Relaxed structures: monolayer PdS2 on Os(0001)

The learned potential PET-MAD placed the sheet on the contact. DFT then relaxed the sheet and the contact's outer planes.

The sheet on a slab of the contact (Os70Pd6S12), relaxed in r2SCAN+rVV10:
88
Lattice="5.407 0 0 0 16.5782 0 0 0 26.5035" pbc="T T F"
Os 0 0 7.033
Os 2.703 0 7.033
Os 1.545 2.368 7.033
Os 4.248 2.368 7.033
Os 0.386 4.737 7.033
Os 3.09 4.737 7.033
Os 1.931 7.105 7.033
Os 4.635 7.105 7.033
Os 0.772 9.473 7.033
Os 3.476 9.473 7.033
Os 2.317 11.842 7.033
Os 5.021 11.842 7.033
Os 1.159 14.21 7.033
Os 3.862 14.21 7.033
Os 0.129 1.579 9.114
Os 2.832 1.579 9.114
Os 1.674 3.947 9.114
Os 4.377 3.947 9.114
Os 0.515 6.316 9.114
Os 3.218 6.316 9.114
Os 2.06 8.684 9.114
Os 4.763 8.684 9.114
Os 0.901 11.052 9.114
Os 3.605 11.052 9.114
Os 2.446 13.421 9.114
Os 5.149 13.421 9.114
Os 1.287 15.789 9.114
Os 3.991 15.789 9.114
Os 0 0 11.286
Os 2.703 0 11.286
Os 1.545 2.368 11.286
Os 4.248 2.368 11.286
Os 0.386 4.737 11.286
Os 3.09 4.737 11.286
Os 1.931 7.105 11.286
Os 4.635 7.105 11.286
Os 0.772 9.473 11.286
Os 3.476 9.473 11.286
Os 2.317 11.842 11.286
Os 5.021 11.842 11.286
Os 1.159 14.21 11.286
Os 3.862 14.21 11.286
Os 0.129 1.579 13.459
Os 2.832 1.579 13.459
Os 1.674 3.947 13.459
Os 4.377 3.947 13.459
Os 0.515 6.316 13.459
Os 3.218 6.316 13.459
Os 2.06 8.684 13.459
Os 4.763 8.684 13.459
Os 0.901 11.052 13.459
Os 3.605 11.052 13.459
Os 2.446 13.421 13.459
Os 5.149 13.421 13.459
Os 1.287 15.789 13.459
Os 3.991 15.789 13.459
Os 4.177 2.347 15.535
Os 0.354 4.77 15.541
Os 4.537 7.095 15.531
Os 0.727 9.518 15.523
Os 2.245 11.819 15.503
Os 4.952 11.857 15.526
Os 3.836 14.216 15.52
Os 5.376 16.573 15.54
Os 1.454 2.352 15.59
Os 3.089 4.774 15.582
Os 1.825 7.128 15.576
Os 3.491 9.519 15.57
Os 1.097 14.169 15.585
Os 2.695 16.57 15.588
S 2.912 10.785 17.49
S 3.037 5.304 17.842
S 1.63 7.99 17.786
S 1.42 13.727 17.841
S 1.479 2.609 17.887
S 2.878 16.515 17.887
Pd 3.615 12.964 18.107
Pd 0.845 10.135 18.313
Pd 3.8 7.45 18.444
Pd 0.887 4.735 18.501
Pd 0.757 15.836 18.469
Pd 3.605 2.014 18.557
S 0.271 12.285 18.956
S 4.058 15.092 18.972
S 0.323 1.388 19.218
S 4.154 4.141 19.235
S 0.463 6.861 19.217
S 4.404 9.382 19.525

The sheet on a slab of the contact (Os84Pd6S12), relaxed in r2SCAN+rVV10:
102
Lattice="5.407 0 0 0 16.5782 0 0 0 28.6771" pbc="T T F"
Os 0.129 1.579 7.048
Os 2.832 1.579 7.048
Os 1.674 3.947 7.048
Os 4.377 3.947 7.048
Os 0.515 6.316 7.048
Os 3.218 6.316 7.048
Os 2.06 8.684 7.048
Os 4.763 8.684 7.048
Os 0.901 11.052 7.048
Os 3.605 11.052 7.048
Os 2.446 13.421 7.048
Os 5.149 13.421 7.048
Os 1.287 15.789 7.048
Os 3.991 15.789 7.048
Os 0 0 9.124
Os 2.703 0 9.124
Os 1.545 2.368 9.124
Os 4.248 2.368 9.124
Os 0.386 4.737 9.124
Os 3.09 4.737 9.124
Os 1.931 7.105 9.124
Os 4.635 7.105 9.124
Os 0.772 9.473 9.124
Os 3.476 9.473 9.124
Os 2.317 11.842 9.124
Os 5.021 11.842 9.124
Os 1.159 14.21 9.124
Os 3.862 14.21 9.124
Os 0.129 1.579 11.28
Os 2.832 1.579 11.28
Os 1.674 3.947 11.28
Os 4.377 3.947 11.28
Os 0.515 6.316 11.28
Os 3.218 6.316 11.28
Os 2.06 8.684 11.28
Os 4.763 8.684 11.28
Os 0.901 11.052 11.28
Os 3.605 11.052 11.28
Os 2.446 13.421 11.28
Os 5.149 13.421 11.28
Os 1.287 15.789 11.28
Os 3.991 15.789 11.28
Os 0 0 13.469
Os 2.703 0 13.469
Os 1.545 2.368 13.469
Os 4.248 2.368 13.469
Os 0.386 4.737 13.469
Os 3.09 4.737 13.469
Os 1.931 7.105 13.469
Os 4.635 7.105 13.469
Os 0.772 9.473 13.469
Os 3.476 9.473 13.469
Os 2.317 11.842 13.469
Os 5.021 11.842 13.469
Os 1.159 14.21 13.469
Os 3.862 14.21 13.469
Os 0.129 1.579 15.623
Os 2.832 1.579 15.623
Os 1.674 3.947 15.623
Os 4.377 3.947 15.623
Os 0.515 6.316 15.623
Os 3.218 6.316 15.623
Os 2.06 8.684 15.623
Os 4.763 8.684 15.623
Os 0.901 11.052 15.623
Os 3.605 11.052 15.623
Os 2.446 13.421 15.623
Os 5.149 13.421 15.623
Os 1.287 15.789 15.623
Os 3.991 15.789 15.623
Os 2.692 0.005 17.679
Os 1.556 2.369 17.74
Os 4.236 2.369 17.698
Os 0.306 4.719 17.737
Os 3.033 4.718 17.697
Os 1.951 7.15 17.738
Os 4.626 7.147 17.698
Os 0.672 9.491 17.724
Os 3.392 9.47 17.691
Os 2.345 11.897 17.728
Os 4.996 11.885 17.688
Os 1.102 14.187 17.66
Os 3.809 14.226 17.682
Os 5.36 16.536 17.74
S 1.788 13.183 19.658
S 0.489 10.395 19.923
S 1.754 2.334 20.047
S 0.34 5.008 20.036
S 1.902 7.706 19.995
S 0.287 16.123 20.011
Pd 2.489 15.368 20.271
Pd 5.116 12.54 20.47
Pd 5.035 1.662 20.625
Pd 5.154 7.141 20.645
Pd 2.667 9.851 20.586
Pd 2.472 4.422 20.701
S 2.93 0.918 21.13
S 4.56 14.692 21.131
S 4.595 3.795 21.369
S 3.019 6.546 21.39
S 4.731 9.265 21.375
S 3.282 11.77 21.687
